Relaxed structures from a DFT study of these cases:
- tetrakis(dimethylamido)zirconium adsorbed on a full inhibitor layer of acetic acid (bound by AcOH + OH* → C2H3O2* + H2O; 3.4 per nm²) on amorphous SiO2 with 4.1 OH per nm²
- the reaction [C2H3O2]* + Zr(NMe2)4 → NMe2* + [C2H3O2]Zr(NMe2)3 (Zr(NMe2)4 = tetrakis(dimethylamido)zirconium) at a full inhibitor layer of acetic acid (bound by AcOH + OH* → C2H3O2* + H2O; 3.4 per nm²) on amorphous SiO2 with 4.1 OH per nm²
- the reaction O-H* + Zr(NMe2)4 → O-Zr(NMe2)3* + HNMe2 (Zr(NMe2)4 = tetrakis(dimethylamido)zirconium) at a full inhibitor layer of acetic acid (bound by AcOH + OH* → C2H3O2* + H2O; 3.4 per nm²) on amorphous SiO2 with 4.1 OH per nm²
- tetrakis(dimethylamido)zirconium adsorbed on a full inhibitor layer of acetic acid (bound by AcOH + OH* → C2H3O2* + H2O; 3.4 per nm²), less one molecule per cell, on amorphous SiO2 with 4.1 OH per nm²
- the reaction O-H* + Zr(NMe2)4 → O-Zr(NMe2)3* + HNMe2 (Zr(NMe2)4 = tetrakis(dimethylamido)zirconium) at a full inhibitor layer of acetic acid (bound by AcOH + OH* → C2H3O2* + H2O; 3.4 per nm²), less one molecule per cell, on amorphous SiO2 with 4.1 OH per nm²
- the reaction [C2H3O2]* + Zr(NMe2)4 → NMe2* + [C2H3O2]Zr(NMe2)3 (Zr(NMe2)4 = tetrakis(dimethylamido)zirconium) at a full inhibitor layer of acetic acid (bound by AcOH + OH* → C2H3O2* + H2O; 3.4 per nm²), less one molecule per cell, on amorphous SiO2 with 4.1 OH per nm²

They can include metastable forms and reference structures, such as a clean host or a free molecule. Learned potentials proposed many of the starting structures, and made any amorphous part.

A slab (C18H46N4O65Si29Zr), relaxed in r2SCAN+rVV10 with the first 34 atoms held:
163
Lattice="12.0481 0 0 -0.1842 12.0409 0 0 0 30" pbc="T T F"
H 6.495 8.504 6
H 1.397 2.37 6.221
H 5.891 4.253 6.189
H 11.44 11.547 6.236
O 0.269 11.591 6.618
O 0.771 2.226 6.933
O 8.161 3.645 7.092
H 10.633 4.226 7.212
Si 6.606 3.958 7.436
Si 6.571 8.685 7.449
Si 0.771 0.764 7.654
O 7.192 10.182 7.744
H 2.94 4.14 7.884
Si 9.444 3.98 8.027
O 5.941 2.668 8.148
O 7.549 7.546 8.092
O 5.076 8.57 8.086
O 2.237 0.405 8.21
O 6.488 5.182 8.481
O 9.145 0.083 8.704
O 11.695 0.874 8.784
O 9.067 5.368 8.81
O 3.884 10.753 8.875
O 9.703 2.679 8.951
Si 7.654 6.183 8.968
Si 7.948 10.878 9.001
Si 3.326 0.06 9.346
Si 10.2 1.178 9.301
Si 4.285 9.267 9.312
O 8.806 9.659 9.647
O 2.968 8.441 9.835
O 6.863 11.426 10.101
O 5.329 9.28 10.562
O 2.308 11.819 10.685
Si 3 4.298 9.334
O 2.982 5.893 9.483
O 4.472 1.166 9.659
Si 5.356 2.521 9.662
O 4.375 3.752 9.987
O 1.795 3.592 10.16
O 7.295 6.473 10.508
Si 2.84 7.029 10.591
O 6.531 2.645 10.79
O 10.329 1.094 10.906
Si 9.21 9.484 11.211
O 1.405 6.806 11.325
O 10.696 10.007 11.468
O 11.736 3.262 11.578
O 4.134 7.034 11.585
Si 1.306 3.307 11.683
O 9.021 7.969 11.724
Si 7.105 11.473 11.713
O 9.044 3.163 11.784
Si 10.456 2.35 11.934
Si 7.68 7.087 11.939
Si 4.978 8.4 11.924
Si 7.597 2.449 11.991
Si 2.005 0.292 12.135
O 7.903 0.868 12.076
O 8.197 10.37 12.091
O 1.984 1.928 12.226
O 0.305 11.841 12.283
O 6.415 7.942 12.524
O 1.702 4.576 12.652
O 5.876 11.241 12.744
Si 1.163 6.113 12.78
Si 11.453 10.61 12.762
O 4 9.232 12.897
O 8.02 5.899 12.967
O 2.766 11.593 13.216
O 0.314 9.37 13.256
O 10.732 1.8 13.424
O 11.698 6.087 13.398
O 7.08 2.823 13.49
H 5.799 5.225 13.481
O 1.908 7.162 13.783
O 10.379 11.212 13.85
Si 3.347 10.277 13.96
H 4.24 5.734 14.202
C 5.213 5.286 14.392
Si 1.136 8.499 14.351
Si 5.891 11.334 14.386
Si 10.266 0.657 14.451
Si 8.484 5.741 14.502
O 9.098 4.278 14.713
O 6.154 0.829 14.822
O 8.728 0.998 14.814
Si 7.367 1.881 14.793
H 5.039 4.274 14.766
Si 11.228 6.582 14.89
O 9.638 6.835 14.866
O 2.276 9.49 14.886
O 7.149 10.399 14.907
O 4.519 10.742 14.954
O 0.98 0.141 15.201
H 3.476 2.822 15.335
H 2.567 4.339 15.281
O -0.032 7.932 15.334
C 5.877 6.035 15.494
O 7.227 6.133 15.494
H 9.301 3.986 15.637
H 9.335 9.404 15.763
O 11.005 0.77 15.929
C 2.846 3.507 15.928
O 11.506 5.409 16.021
C 0.248 0.396 16.126
H 1.921 2.93 16.135
O 7.26 2.716 16.195
C 7.503 10.393 16.224
O 5.267 6.524 16.416
H 8.101 8.393 16.493
C 8.556 9.386 16.524
O 1.485 5.946 16.804
C 0.477 5.274 16.897
O 6.981 11.133 17.02
H 4.774 2.252 17.142
O 9.211 3.275 17.13
N 3.509 3.957 17.126
C 8.141 2.714 17.233
H 2.005 9.424 17.273
H 4.442 9.494 17.455
H 8.964 9.563 17.516
C 0.613 0.319 17.568
H 1.681 0.15 17.671
H 11.451 3.597 17.667
C 4.085 2.807 17.799
H 6.553 4.772 17.784
C 0.216 4.259 17.948
H 1.116 8.045 17.946
H -0.116 11.529 18.023
H 0.307 1.227 18.088
H 3.319 2.079 18.125
C 1.988 8.686 18.089
H 7.596 0.927 18.185
H 1.151 3.738 18.157
Zr 3.57 5.845 18.2
N 3.204 7.915 18.153
C 4.339 8.808 18.311
C 7.67 1.99 18.434
H 5.272 8.247 18.4
H 7.282 6.211 18.509
H 6.663 2.319 18.689
H 4.636 3.121 18.69
C 6.658 5.323 18.722
H -0.049 4.791 18.866
H 1.828 9.262 19.02
H 4.239 9.434 19.214
H 8.355 2.148 19.261
N 5.368 5.66 19.265
H 7.235 4.695 19.422
H 2.844 3.422 19.923
N 2.408 5.484 19.889
H 1.805 7.453 20.293
C 2.375 4.192 20.536
C 5.511 6.185 20.606
H 6.127 7.1 20.626
H 1.342 3.864 20.747
C 1.745 6.458 20.727
H 0.68 6.207 20.88
H 4.537 6.433 21.029
H 6.002 5.46 21.277
H 2.901 4.212 21.504
H 2.194 6.498 21.733

A slab (C18H46N4O65Si29Zr), relaxed in r2SCAN+rVV10 with the first 34 atoms held:
163
Lattice="12.0481 0 0 -0.1842 12.0409 0 0 0 30" pbc="T T F"
H 6.495 8.504 6
H 1.397 2.37 6.221
H 5.891 4.253 6.189
H 11.44 11.547 6.236
O 0.269 11.591 6.618
O 0.771 2.226 6.933
O 8.161 3.645 7.092
H 10.633 4.226 7.212
Si 6.606 3.958 7.436
Si 6.571 8.685 7.449
Si 0.771 0.764 7.654
O 7.192 10.182 7.744
H 2.94 4.14 7.884
Si 9.444 3.98 8.027
O 5.941 2.668 8.148
O 7.549 7.546 8.092
O 5.076 8.57 8.086
O 2.237 0.405 8.21
O 6.488 5.182 8.481
O 9.145 0.083 8.704
O 11.695 0.874 8.784
O 9.067 5.368 8.81
O 3.884 10.753 8.875
O 9.703 2.679 8.951
Si 7.654 6.183 8.968
Si 7.948 10.878 9.001
Si 3.326 0.06 9.346
Si 10.2 1.178 9.301
Si 4.285 9.267 9.312
O 8.806 9.659 9.647
O 2.968 8.441 9.835
O 6.863 11.426 10.101
O 5.329 9.28 10.562
O 2.308 11.819 10.685
Si 3.001 4.3 9.331
O 3 5.894 9.479
O 4.474 1.164 9.66
Si 5.355 2.521 9.66
O 4.373 3.749 9.987
O 1.793 3.587 10.145
O 7.293 6.471 10.511
Si 2.844 7.027 10.591
O 6.532 2.653 10.784
O 10.334 1.098 10.907
Si 9.206 9.471 11.211
O 1.418 6.786 11.325
O 10.699 9.981 11.46
O 11.744 3.274 11.58
O 4.136 7.043 11.591
Si 1.317 3.314 11.674
O 9.002 7.961 11.739
Si 7.11 11.475 11.712
O 9.05 3.165 11.771
Si 10.467 2.359 11.931
Si 7.653 7.088 11.95
Si 4.965 8.415 11.926
Si 7.601 2.459 11.982
Si 2.004 0.296 12.132
O 7.896 0.876 12.073
O 8.21 10.379 12.09
O 1.982 1.927 12.216
O 0.307 11.832 12.272
O 6.405 7.971 12.525
O 1.748 4.569 12.634
Si 11.456 10.6 12.745
Si 1.216 6.103 12.799
O 5.889 11.233 12.752
O 3.994 9.251 12.904
O 7.926 5.907 13.009
O 2.763 11.606 13.223
O 0.314 9.371 13.263
O 10.754 1.797 13.416
O 11.741 6.088 13.386
O 7.089 2.84 13.484
O 1.96 7.209 13.743
O 10.387 11.202 13.835
Si 3.345 10.295 13.971
H 5.324 4.696 14.164
H 5.374 6.453 14.212
Si 1.157 8.502 14.337
Si 10.277 0.648 14.43
Si 5.9 11.341 14.392
O 9.286 4.242 14.515
Si 8.572 5.675 14.464
O 6.17 0.839 14.816
O 8.736 0.984 14.772
Si 7.39 1.882 14.774
C 5.194 5.566 14.817
O 9.656 6.847 14.797
Si 11.245 6.569 14.867
O 2.27 9.514 14.907
O 7.151 10.415 14.942
O 4.524 10.756 14.963
O 0.999 0.192 15.201
H 4.183 5.57 15.22
O 0.02 7.895 15.337
H 9.485 3.882 15.417
O 1.506 5.01 15.564
O 7.449 5.833 15.656
H 9.451 9.578 15.755
O 10.995 0.723 15.921
H 3.369 3.551 15.927
C 6.181 5.49 15.926
H 4.49 2.168 16
C 0.23 0.33 16.119
O 11.416 5.428 16.053
O 7.314 2.734 16.167
C 7.585 10.481 16.235
C 0.554 4.814 16.282
H 4.29 7.946 16.306
H 2.803 1.967 16.45
H 8.26 8.48 16.409
C 3.652 2.669 16.502
C 8.665 9.49 16.506
O 9.374 3.194 16.915
H 1.907 7.37 17.022
O 7.121 11.261 17.027
O 5.918 5.171 17.066
C 8.238 2.841 17.158
H 11.82 3.123 17.257
C 4.503 7.804 17.381
C 0.5 3.911 17.461
H 5.572 7.605 17.49
H 9.058 9.635 17.508
C 0.541 0.081 17.557
H 1.485 3.506 17.68
H 1.406 11.867 17.668
N 3.986 3.018 17.865
H 4.309 8.776 17.86
H 11.779 11.301 17.916
N 3.701 6.756 17.971
C 2.316 7.177 18.024
H 0.291 0.957 18.156
H 5.045 1.207 18.159
H 0.119 4.46 18.324
H 7.271 1.522 18.481
C 7.714 2.519 18.499
H 1.695 6.414 18.499
C 4.275 1.83 18.638
H 2.195 8.11 18.601
H 3.385 1.19 18.757
H 6.914 3.229 18.756
Zr 4.266 4.884 18.754
H 7.042 6.314 18.948
H 8.513 2.577 19.232
H 4.625 2.084 19.644
H 2.016 2.744 19.877
H 8.013 5.177 19.887
C 7.076 5.761 19.888
N 5.912 4.917 20.043
N 2.793 4.657 20.203
C 1.945 3.562 20.595
H 0.886 3.864 20.663
H 7.158 6.49 20.708
H 3.338 6.586 20.843
C 2.684 5.759 21.139
H 1.657 6.154 21.189
C 5.957 4.209 21.304
H 6.811 3.512 21.353
H 5.042 3.634 21.458
H 2.216 3.165 21.588
H 6.063 4.9 22.155
H 2.968 5.46 22.16

A slab (C18H46N4O65Si29Zr), relaxed in r2SCAN+rVV10 with the first 34 atoms held:
163
Lattice="12.0481 0 0 -0.1842 12.0409 0 0 0 30" pbc="T T F"
H 6.495 8.504 6
H 1.397 2.37 6.221
H 5.891 4.253 6.189
H 11.44 11.547 6.236
O 0.269 11.591 6.618
O 0.771 2.226 6.933
O 8.161 3.645 7.092
H 10.633 4.226 7.212
Si 6.606 3.958 7.436
Si 6.571 8.685 7.449
Si 0.771 0.764 7.654
O 7.192 10.182 7.744
H 2.94 4.14 7.884
Si 9.444 3.98 8.027
O 5.941 2.668 8.148
O 7.549 7.546 8.092
O 5.076 8.57 8.086
O 2.237 0.405 8.21
O 6.488 5.182 8.481
O 9.145 0.083 8.704
O 11.695 0.874 8.784
O 9.067 5.368 8.81
O 3.884 10.753 8.875
O 9.703 2.679 8.951
Si 7.654 6.183 8.968
Si 7.948 10.878 9.001
Si 3.326 0.06 9.346
Si 10.2 1.178 9.301
Si 4.285 9.267 9.312
O 8.806 9.659 9.647
O 2.968 8.441 9.835
O 6.863 11.426 10.101
O 5.329 9.28 10.562
O 2.308 11.819 10.685
Si 3.001 4.3 9.331
O 3 5.894 9.478
O 4.474 1.164 9.661
Si 5.354 2.521 9.661
O 4.372 3.749 9.987
O 1.792 3.587 10.144
O 7.292 6.472 10.511
Si 2.844 7.026 10.59
O 6.532 2.653 10.785
O 10.333 1.098 10.907
Si 9.207 9.471 11.211
O 1.418 6.786 11.324
O 10.7 9.981 11.46
O 11.743 3.274 11.579
O 4.137 7.042 11.589
Si 1.316 3.314 11.674
O 9 7.961 11.739
Si 7.11 11.475 11.712
O 9.049 3.164 11.772
Si 10.466 2.359 11.931
Si 7.651 7.089 11.949
Si 4.964 8.415 11.926
Si 7.6 2.459 11.983
Si 2.004 0.296 12.132
O 7.893 0.876 12.074
O 8.211 10.38 12.091
O 1.982 1.927 12.215
O 0.307 11.832 12.273
O 6.404 7.973 12.526
O 1.746 4.569 12.632
Si 11.455 10.601 12.745
Si 1.215 6.103 12.798
O 5.889 11.229 12.752
O 3.992 9.249 12.905
O 7.922 5.907 13.009
O 2.763 11.605 13.224
O 0.313 9.373 13.265
O 10.754 1.797 13.417
O 11.739 6.091 13.382
O 7.086 2.84 13.486
O 1.959 7.21 13.741
O 10.387 11.203 13.836
Si 3.344 10.294 13.972
H 5.317 4.727 14.163
H 5.377 6.482 14.226
Si 1.156 8.501 14.337
Si 10.276 0.649 14.43
Si 5.901 11.337 14.391
O 9.283 4.243 14.513
Si 8.57 5.677 14.462
O 6.171 0.835 14.814
O 8.737 0.985 14.773
Si 7.389 1.881 14.775
C 5.192 5.591 14.823
O 9.653 6.85 14.792
Si 11.242 6.569 14.864
O 2.27 9.513 14.909
O 7.152 10.411 14.943
O 4.525 10.753 14.963
O 1.002 0.21 15.202
H 4.181 5.596 15.228
O 0.019 7.893 15.336
H 9.48 3.883 15.415
O 1.493 5.011 15.54
O 7.451 5.834 15.659
H 9.456 9.582 15.773
O 10.994 0.722 15.923
H 4.469 2.21 15.852
H 3.317 3.568 15.857
C 6.181 5.498 15.93
O 11.408 5.425 16.047
C 0.231 0.336 16.121
O 7.311 2.729 16.17
C 7.582 10.478 16.237
H 2.799 1.952 16.331
C 0.543 4.8 16.257
C 3.632 2.672 16.391
H 4.225 7.958 16.36
H 8.258 8.477 16.401
C 8.66 9.486 16.513
O 9.372 3.2 16.91
O 7.118 11.259 17.027
O 5.919 5.172 17.068
H 1.847 7.334 17.062
C 8.239 2.84 17.157
H 11.795 3.097 17.2
C 0.491 3.868 17.413
C 4.445 7.771 17.426
H 5.515 7.574 17.522
H 9.04 9.621 17.521
C 0.54 0.08 17.557
H 1.472 3.444 17.609
H 1.403 11.858 17.668
N 3.986 2.976 17.761
H 4.247 8.721 17.947
H 11.771 11.306 17.914
H 5.095 1.181 17.964
N 3.65 6.696 17.977
C 2.264 7.112 18.055
H 0.298 0.957 18.159
H 0.129 4.401 18.294
H 7.28 1.52 18.487
C 4.316 1.763 18.478
C 7.724 2.517 18.501
H 1.649 6.334 18.511
H 3.443 1.096 18.577
Zr 4.242 4.813 18.714
H 2.148 8.027 18.66
H 6.924 3.229 18.761
H 6.984 6.295 18.995
H 8.528 2.578 19.228
H 4.67 1.982 19.491
H 2.037 2.593 19.758
H 7.968 5.145 19.904
C 7.02 5.71 19.915
N 5.871 4.839 20.027
N 2.765 4.514 20.146
C 1.945 3.387 20.502
H 0.878 3.659 20.579
H 7.08 6.412 20.761
H 3.265 6.432 20.851
C 2.629 5.582 21.117
H 1.593 5.952 21.177
H 6.777 3.408 21.306
C 5.912 4.093 21.266
H 5.005 3.497 21.389
H 2.225 2.965 21.482
H 5.995 4.758 22.139
H 2.916 5.256 22.129

A slab (C10H22O65Si29), relaxed in r2SCAN+rVV10 with the first 34 atoms held:
126
Lattice="12.0481 0 0 -0.1842 12.0409 0 0 0 27.5" pbc="T T F"
H 6.495 8.504 6
H 1.397 2.37 6.221
H 5.891 4.253 6.189
H 11.44 11.547 6.235
O 0.269 11.591 6.618
O 0.771 2.226 6.933
O 8.161 3.645 7.092
H 10.633 4.226 7.212
Si 6.606 3.958 7.436
Si 6.571 8.685 7.449
Si 0.771 0.764 7.654
O 7.192 10.182 7.743
H 2.94 4.14 7.884
Si 9.444 3.98 8.027
O 5.941 2.668 8.148
O 7.549 7.546 8.092
O 5.076 8.57 8.086
O 2.237 0.405 8.21
O 6.488 5.182 8.481
O 9.145 0.083 8.704
O 11.695 0.874 8.784
O 9.067 5.368 8.81
O 3.884 10.753 8.875
O 9.703 2.679 8.951
Si 7.654 6.183 8.968
Si 7.948 10.878 9
Si 3.326 0.06 9.347
Si 10.2 1.178 9.301
Si 4.285 9.267 9.312
O 8.806 9.659 9.647
O 2.968 8.441 9.835
O 6.863 11.426 10.101
O 5.329 9.28 10.562
O 2.308 11.819 10.685
Si 3.003 4.295 9.33
O 2.995 5.89 9.476
O 4.472 1.164 9.658
Si 5.353 2.52 9.656
O 4.376 3.75 9.988
O 1.796 3.567 10.132
O 7.306 6.457 10.519
Si 2.841 7.025 10.585
O 6.543 2.643 10.762
O 10.337 1.104 10.908
Si 9.199 9.472 11.215
O 1.409 6.79 11.309
O 10.687 9.988 11.486
O 11.745 3.28 11.571
O 4.134 7.038 11.584
Si 1.319 3.308 11.664
O 9.004 7.961 11.737
Si 7.107 11.484 11.711
O 9.049 3.177 11.763
Si 10.465 2.371 11.924
Si 4.971 8.405 11.923
Si 7.602 2.463 11.966
Si 7.664 7.077 11.96
Si 1.997 0.286 12.135
O 7.907 0.881 12.073
O 8.192 10.373 12.09
O 1.97 1.918 12.213
O 0.304 11.815 12.293
O 6.408 7.958 12.522
O 1.758 4.571 12.605
O 5.878 11.262 12.746
Si 1.219 6.102 12.781
Si 11.423 10.611 12.781
O 4.005 9.243 12.905
O 7.964 5.92 13.035
O 2.756 11.591 13.224
O 10.739 1.828 13.42
O 7.054 2.862 13.445
O 11.751 6.071 13.386
O 0.241 9.376 13.355
O 1.958 7.221 13.713
O 10.342 11.25 13.84
Si 3.35 10.283 13.969
H 5.599 4.837 14.068
Si 10.231 0.696 14.437
H 5.072 6.487 14.351
Si 1.152 8.487 14.357
Si 5.889 11.376 14.385
Si 8.538 5.716 14.529
O 9.187 4.245 14.614
O 6.129 0.877 14.806
O 8.701 1.07 14.791
Si 7.334 1.939 14.761
C 5.188 5.509 14.824
O 9.698 6.823 14.85
Si 11.279 6.518 14.886
O 2.278 9.499 14.906
O 7.16 10.477 14.931
O 4.528 10.758 14.957
O 0.972 0.264 15.225
H 4.218 5.156 15.166
O 0.079 7.819 15.39
H 9.394 3.908 15.515
O 1.565 4.918 15.48
O 7.41 5.995 15.674
H 9.443 9.586 15.715
O 10.95 0.754 15.929
O 11.477 5.32 16.015
C 6.12 5.639 15.984
C 0.186 0.367 16.132
O 7.164 2.83 16.124
C 0.609 4.674 16.174
C 7.605 10.537 16.221
H 8.24 8.526 16.414
C 8.67 9.528 16.483
O 7.158 11.323 17.016
O 9.162 3.198 17.072
O 5.822 5.507 17.136
C 7.979 2.967 17.197
H 11.722 3.042 17.152
H 1.474 3.085 17.281
C 0.558 3.67 17.274
H 9.088 9.68 17.475
C 0.471 0.065 17.565
H 1.359 12.022 17.722
H 11.86 11.152 17.81
H 0.03 0.819 18.216
H 0.44 4.192 18.226
H 6.813 1.832 18.532
C 7.251 2.832 18.483
H 6.435 3.557 18.491
H 7.926 3 19.318

A slab (C18H46N4O65Si29Zr), relaxed in r2SCAN+rVV10 with the first 34 atoms held:
163
Lattice="12.0481 0 0 -0.1842 12.0409 0 0 0 30" pbc="T T F"
H 6.495 8.504 6
H 1.397 2.37 6.221
H 5.891 4.253 6.189
H 11.44 11.547 6.236
O 0.269 11.591 6.618
O 0.771 2.226 6.933
O 8.161 3.645 7.092
H 10.633 4.226 7.212
Si 6.606 3.958 7.436
Si 6.571 8.685 7.449
Si 0.771 0.764 7.654
O 7.192 10.182 7.744
H 2.94 4.14 7.884
Si 9.444 3.98 8.027
O 5.941 2.668 8.148
O 7.549 7.546 8.092
O 5.076 8.57 8.086
O 2.237 0.405 8.21
O 6.488 5.182 8.481
O 9.145 0.083 8.704
O 11.695 0.874 8.784
O 9.067 5.368 8.81
O 3.884 10.753 8.875
O 9.703 2.679 8.951
Si 7.654 6.183 8.968
Si 7.948 10.878 9.001
Si 3.326 0.06 9.346
Si 10.2 1.178 9.301
Si 4.285 9.267 9.312
O 8.806 9.659 9.647
O 2.968 8.441 9.835
O 6.863 11.426 10.101
O 5.329 9.28 10.562
O 2.308 11.819 10.685
Si 3.016 4.307 9.326
O 3.071 5.902 9.433
O 4.477 1.159 9.659
Si 5.354 2.515 9.656
O 4.368 3.734 9.995
O 1.793 3.645 10.162
O 7.353 6.393 10.554
Si 2.871 7.017 10.552
O 6.533 2.653 10.775
O 10.3 1.069 10.91
O 1.405 6.775 11.195
Si 9.193 9.451 11.218
O 11.722 3.233 11.536
O 10.686 9.969 11.472
O 4.125 7.036 11.588
O 9.05 3.17 11.731
Si 1.285 3.325 11.668
Si 7.103 11.467 11.706
O 8.984 7.95 11.755
Si 10.443 2.341 11.911
Si 4.956 8.415 11.924
Si 7.6 2.481 11.97
Si 7.662 7.034 12.014
Si 1.967 0.296 12.122
O 7.836 0.886 12.121
O 8.222 10.396 12.087
O 1.963 1.941 12.213
O 0.255 11.868 12.252
O 6.394 7.956 12.485
O 1.603 4.604 12.653
Si 1.103 6.169 12.663
O 5.855 11.147 12.683
Si 11.414 10.63 12.751
O 3.951 9.259 12.866
O 11.603 6.3 13.141
O 7.915 5.969 13.217
O 2.677 11.58 13.226
O 0.281 9.428 13.311
O 10.676 1.846 13.434
O 7.166 2.947 13.473
O 1.885 7.183 13.672
H 5.223 5.863 13.758
O 10.325 11.26 13.818
Si 3.305 10.271 13.962
Si 1.13 8.49 14.329
Si 5.837 11.333 14.308
Si 10.194 0.685 14.442
O 6.076 0.874 14.554
Si 7.284 1.898 14.705
Si 11.177 6.61 14.701
O 8.677 1.089 14.847
C 5.183 5.98 14.844
Si 8.179 6.295 14.834
O 9.646 7.022 14.8
O 2.258 9.471 14.907
O 7.144 10.545 14.925
O 4.452 10.85 14.922
H 1.866 3.466 15.06
O 0.929 0.179 15.242
H 4.145 5.93 15.162
C 5.739 7.329 15.219
O 7.082 7.491 15.177
H 0.234 2.86 15.337
H 5.765 5.173 15.288
O 0.02 7.835 15.31
O 11.53 5.188 15.462
O 5.039 8.276 15.47
H 4.345 2.135 15.821
C 1.047 3.424 15.783
O 10.92 0.731 15.935
H 9.361 9.817 15.862
O 8.138 5.23 15.996
C 0.134 0.274 16.143
O 7.04 2.692 16.111
C 0.643 4.83 16.099
C 7.444 10.692 16.243
H 1.425 2.94 16.682
C 8.625 9.891 16.663
C 4.785 2.062 16.817
O 1.248 5.574 16.817
C 6.006 2.907 16.92
H 8.29 8.873 16.88
H 5.055 1.013 16.958
O 6.796 11.419 16.96
H 8.958 3.361 17.069
H 10.468 6.55 17.145
H 3.871 6.894 17.295
H 4.078 2.39 17.573
H 4.284 5.203 17.627
H 9.05 10.32 17.568
C 0.204 11.951 17.567
H 1.26 11.745 17.716
O 6.114 3.783 17.759
H 10.806 4.653 17.81
H 10.506 8.204 17.751
H 5.385 8.646 17.789
H 11.673 11.054 17.803
H 11.127 2.912 17.976
C 4.419 6.227 17.973
C 10.374 7.151 18.044
N 9.08 3.481 18.071
N 5.82 6.592 18.05
H 0.04 0.699 18.234
Zr 7.608 5.52 18.184
C 10.501 3.746 18.319
H 9.27 1.383 18.374
C 5.895 7.979 18.497
H 7.637 2.025 18.619
H 6.927 8.318 18.587
N 9.101 6.907 18.675
H 11.22 6.898 18.702
C 8.694 2.236 18.751
H 3.929 6.314 18.956
H 10.664 3.881 19.388
H 5.414 8.105 19.48
H 9.02 8.776 19.668
H 8.882 2.348 19.817
C 9.014 7.696 19.891
H 5.243 4.851 20.087
N 7.335 4.978 20.19
H 8.101 7.471 20.442
H 9.872 7.503 20.554
H 9.366 5.007 20.717
C 6.056 4.667 20.787
H 5.997 3.61 21.103
C 8.393 4.753 21.143
H 8.433 3.708 21.496
H 5.874 5.275 21.688
H 8.259 5.373 22.045

A slab (C16H39N3O65Si29Zr), relaxed in r2SCAN+rVV10 with the first 34 atoms held:
153
Lattice="12.0481 0 0 -0.1842 12.0409 0 0 0 30" pbc="T T F"
H 6.495 8.504 6
H 1.397 2.37 6.221
H 5.891 4.253 6.189
H 11.44 11.547 6.235
O 0.269 11.591 6.618
O 0.771 2.226 6.933
O 8.161 3.645 7.092
H 10.633 4.226 7.212
Si 6.606 3.958 7.436
Si 6.571 8.685 7.449
Si 0.771 0.764 7.654
O 7.192 10.182 7.744
H 2.94 4.14 7.884
Si 9.444 3.98 8.027
O 5.941 2.668 8.148
O 7.549 7.546 8.092
O 5.076 8.57 8.086
O 2.237 0.405 8.21
O 6.488 5.182 8.481
O 9.145 0.083 8.704
O 11.695 0.874 8.784
O 9.067 5.368 8.81
O 3.884 10.753 8.875
O 9.703 2.679 8.951
Si 7.654 6.183 8.968
Si 7.948 10.878 9.001
Si 3.326 0.06 9.346
Si 10.2 1.178 9.301
Si 4.285 9.267 9.312
O 8.806 9.659 9.647
O 2.968 8.441 9.835
O 6.863 11.426 10.101
O 5.329 9.28 10.562
O 2.308 11.819 10.685
Si 3.012 4.3 9.324
O 3.045 5.896 9.443
O 4.476 1.16 9.66
Si 5.353 2.517 9.655
O 4.372 3.741 9.993
O 1.796 3.597 10.134
O 7.343 6.408 10.545
Si 2.853 7.016 10.56
O 6.539 2.65 10.765
O 10.318 1.089 10.912
O 1.401 6.755 11.23
Si 9.204 9.468 11.217
O 10.691 9.988 11.5
O 11.747 3.254 11.56
O 4.126 7.037 11.581
O 9.054 3.185 11.724
Si 1.318 3.315 11.659
O 8.998 7.961 11.738
Si 7.108 11.478 11.708
Si 10.456 2.366 11.912
Si 4.963 8.408 11.92
Si 7.606 2.488 11.961
Si 7.669 7.06 11.989
Si 1.979 0.287 12.128
O 7.853 0.894 12.118
O 8.221 10.398 12.086
O 1.977 1.925 12.208
O 0.275 11.845 12.298
O 6.403 7.962 12.494
O 1.721 4.584 12.611
Si 1.185 6.127 12.719
O 5.87 11.164 12.698
Si 11.385 10.648 12.803
O 3.991 9.235 12.907
O 7.949 5.996 13.18
O 2.715 11.576 13.219
O 11.705 6.135 13.285
O 10.666 1.882 13.44
O 0.183 9.429 13.433
O 7.141 2.966 13.451
O 1.926 7.269 13.62
O 10.283 11.312 13.831
Si 3.332 10.276 13.968
H 5.664 5.627 14.342
H 4.275 6.742 14.307
Si 5.862 11.356 14.326
Si 1.137 8.496 14.355
Si 10.17 0.741 14.46
O 6.074 0.896 14.566
Si 7.258 1.953 14.718
H 4.531 3.056 14.79
Si 8.257 6.297 14.771
Si 11.248 6.543 14.802
O 9.725 7.012 14.803
O 8.663 1.172 14.884
C 5.09 6.352 14.918
O 2.27 9.492 14.91
O 4.491 10.819 14.932
O 7.172 10.577 14.954
O 0.94 0.296 15.234
O 7.233 7.502 15.258
O 1.56 5.043 15.444
C 5.894 7.508 15.448
O 0.123 7.756 15.389
O 8.205 5.111 15.807
O 11.4 5.208 15.781
H 4.617 5.859 15.768
O 10.914 0.765 15.941
C 4.493 2.956 15.877
C 0.563 4.664 16.014
O 5.387 8.427 16.035
H 9.179 9.54 16.02
C 0.141 0.349 16.136
H 4.304 1.901 16.084
O 6.923 2.776 16.098
H 3.694 3.581 16.265
C 7.399 10.719 16.293
C 5.789 3.371 16.485
H 1.072 2.711 16.6
C 8.504 9.863 16.81
C 0.557 3.569 17.03
O 6.751 11.488 16.959
H 8.041 8.974 17.247
H 9.447 2.526 17.301
O 5.871 4.233 17.341
H 11.602 3.312 17.354
H 9.717 7.316 17.424
H 9.025 10.4 17.601
C 0.225 12.016 17.555
H 1.286 11.836 17.7
H 11.714 11.105 17.785
H 1.145 3.898 17.889
Zr 8.107 4.912 17.921
H 11.389 6.974 17.885
H 8.488 1.225 18.009
H 5.244 6.368 17.966
H 0.044 0.75 18.228
C 9.05 2.139 18.249
C 10.345 6.922 18.23
N 9.956 5.574 18.584
H 5.721 7.901 18.696
C 5.715 6.811 18.839
H 9.92 1.847 18.863
N 8.238 3.133 18.908
N 7.059 6.297 19.049
H 10.253 7.614 19.083
H 11.863 5.116 19.373
C 10.796 5.066 19.639
H 5.076 6.597 19.709
H 10.54 4.031 19.868
H 7.034 1.771 19.984
C 7.661 2.66 20.144
H 7.708 8.016 20.117
C 7.619 6.924 20.234
H 8.604 6.523 20.465
H 7.043 3.439 20.593
H 10.689 5.652 20.568
H 8.438 2.38 20.872
H 6.971 6.753 21.106
